Relaxed crystal structures

Ti2W2N5 (P-3m1), relaxed in r2SCAN:
{"group": "P-3m1", "cell": {"a": 2.936, "c": 12.603}, "sites": [["N", "1a", 0, 0, 0], ["Ti", "2d", "1/3", "2/3", 0.0935], ["N", "2d", "2/3", "1/3", 0.1985], ["W", "2c", 0, 0, 0.3093], ["N", "2d", "2/3", "1/3", 0.3957]]}

W2N3 (P63/mmc), no spin, relaxed in r2SCAN:
{"group": "P6_3/mmc", "cell": {"a": 2.894, "c": 15.899}, "sites": [["N", "2c", "1/3", "2/3", 0.25], ["W", "4f", "2/3", "1/3", 0.158], ["N", "4f", "1/3", "2/3", 0.0884]]}

NaTi2TaN4 (P63/mmc), relaxed in r2SCAN:
{"group": "P6_3/mmc", "cell": {"a": 3.006, "c": 21.507}, "sites": [["Na", "2a", 0, 0, 0], ["N", "4f", "1/3", "2/3", 0.0812], ["Ti", "4f", "2/3", "1/3", 0.1254], ["N", "4e", 0, 0, 0.1875], ["Ta", "2c", "1/3", "2/3", 0.25]]}

HfTi2SbN2 (P63/mmc), relaxed in r2SCAN:
{"group": "P6_3/mmc", "cell": {"a": 3.222, "c": 17.981}, "sites": [["Hf", "2a", 0, 0, 0], ["N", "4f", "1/3", "2/3", 0.0722], ["Ti", "4f", "2/3", "1/3", 0.1307], ["Sb", "2b", 0, 0, 0.25]]}

Ti2ReN4 (P4/nmm), relaxed in PBEsol:
{"group": "P4/nmm", "origin": 2, "cell": {"a": 4.101, "c": 8.485}, "sites": [["Ti", "2a", 0.75, 0.25, 0], ["Ti", "2c", 0.25, 0.25, 0.7409], ["Re", "2c", 0.25, 0.25, 0.3023], ["N", "2c", 0.25, 0.25, 1.0056], ["N", "2c", 0.25, 0.25, 0.5019], ["N", "4f", 0.75, 0.25, 0.2484]]}

Ti2NbN3 (P4/nmm), relaxed in r2SCAN:
{"group": "P4/nmm", "origin": 2, "cell": {"a": 3.04, "c": 12.904}, "sites": [["Nb", "2c", 0.25, 0.25, 0.0791], ["N", "2c", 0.25, 0.25, 0.2542], ["Ti", "2c", 0.25, 0.25, 0.4208], ["N", "2c", 0.25, 0.25, 0.5824], ["Ti", "2c", 0.25, 0.25, 0.7406], ["N", "2c", 0.25, 0.25, 0.9055]]}

BaHfTi2N4 (P4/nmm), relaxed in PBEsol:
{"group": "P4/nmm", "origin": 2, "cell": {"a": 4.148, "c": 12.619}, "sites": [["Ti", "2a", 0.75, 0.25, 0], ["Ti", "2c", 0.25, 0.25, 0.8453], ["Hf", "2c", 0.25, 0.25, 0.2234], ["Ba", "2c", 0.25, 0.25, 0.5945], ["N", "2c", 0.25, 0.25, 0.0016], ["N", "2c", 0.25, 0.25, 0.382], ["N", "4f", 0.75, 0.25, 0.1744]]}

NaHfTi2N4 (P3m1), relaxed in r2SCAN:
{"group": "P3m1", "cell": {"a": 3.091, "c": 10.793}, "sites": [["Na", "1c", "2/3", "1/3", 0], ["N", "1b", "1/3", "2/3", 0.1754], ["Hf", "1c", "2/3", "1/3", 0.2727], ["N", "1a", 0, 0, 0.4076], ["Ti", "1b", "1/3", "2/3", 0.5202], ["N", "1c", "2/3", "1/3", 0.6299], ["Ti", "1a", 0, 0, 0.7536], ["N", "1b", "1/3", "2/3", 0.8397]]}

NaTi2TaN4 (P63/mmc), no spin, relaxed in r2SCAN:
{"group": "P6_3/mmc", "cell": {"a": 2.999, "c": 21.965}, "sites": [["Na", "2a", 0, 0, 0], ["N", "4f", "1/3", "2/3", 0.0839], ["Ti", "4e", 0, 0, 0.1281], ["N", "4f", "2/3", "1/3", 0.1887], ["Ta", "2c", "1/3", "2/3", 0.25]]}

NaTi2TaN4 (R3m), relaxed in r2SCAN:
{"group": "R3m", "cell": {"a": 3.058, "c": 31.533}, "sites": [["Na", "3a", 0, 0, 0], ["N", "3a", 0, 0, 0.3877], ["Ta", "3a", 0, 0, 0.756], ["N", "3a", 0, 0, 0.13], ["Ti", "3a", 0, 0, 0.5011], ["N", "3a", 0, 0, 0.8729], ["Ti", "3a", 0, 0, 0.2487], ["N", "3a", 0, 0, 0.6113]]}

LiTi2TaN4 (Pmma), relaxed in r2SCAN:
{"group": "Pmma", "cell": {"a": 4.247, "b": 4.178, "c": 8.578}, "sites": [["Ta", "2e", 0.25, 0, 0.122], ["N", "2e", 0.25, 0, 0.3759], ["Ti", "2e", 0.25, 0, 0.629], ["N", "2e", 0.25, 0, 0.8743], ["N", "2f", 0.25, 0.5, 0.1349], ["Ti", "2f", 0.25, 0.5, 0.3701], ["N", "2f", 0.25, 0.5, 0.6168], ["Li", "2f", 0.25, 0.5, 0.8792]]}

KHf2Ti2N5 (C2/m), relaxed in PBEsol:
{"group": "C2/m", "cell": {"a": 10.722, "b": 3.104, "c": 7.889, "beta": 119.68}, "sites": [["K", "2a", 0, 0, 0], ["Ti", "4i", 0.2055, 0, 0.8111], ["Hf", "4i", 0.4031, 0, 0.5995], ["N", "4i", 0.2128, 0, 0.3221], ["N", "4i", 0.6267, 0, 0.8821], ["N", "2c", 0, 0, 0.5]]}

NaTi2Ta2N5 (C2/m), relaxed in PBEsol:
{"group": "C2/m", "cell": {"a": 10.208, "b": 3.046, "c": 7.507, "beta": 119.95}, "sites": [["Na", "2a", 0, 0, 0], ["Ta", "4i", 0.2003, 0, 0.7888], ["Ti", "4i", 0.3999, 0, 0.6045], ["N", "4i", 0.2014, 0, 0.3107], ["N", "4i", 0.6135, 0, 0.8943], ["N", "2c", 0, 0, 0.5]]}

NaTi2Nb2N5 (C2/m), relaxed in r2SCAN:
{"group": "I2/m", "cell": {"a": 6.892, "b": 4.324, "c": 6.821, "beta": 90.44}, "sites": [["Na", "2a", 0, 0, 0], ["Nb", "4i", 0.3956, 0, 0.2025], ["Ti", "4i", 0.7878, 0, 0.3961], ["N", "2b", 0, 0.5, 0], ["N", "4i", 0.3063, 0, 0.8973], ["N", "4i", 0.0942, 0, 0.3162]]}

NaTi2Ta2N5 (C2/m), relaxed in r2SCAN:
{"group": "I2/m", "cell": {"a": 6.897, "b": 4.313, "c": 6.802, "beta": 90.26}, "sites": [["Na", "2a", 0, 0, 0], ["Ta", "4i", 0.3971, 0, 0.2044], ["Ti", "4i", 0.7887, 0, 0.3942], ["N", "2b", 0, 0.5, 0], ["N", "4i", 0.3097, 0, 0.9009], ["N", "4i", 0.0964, 0, 0.3127]]}
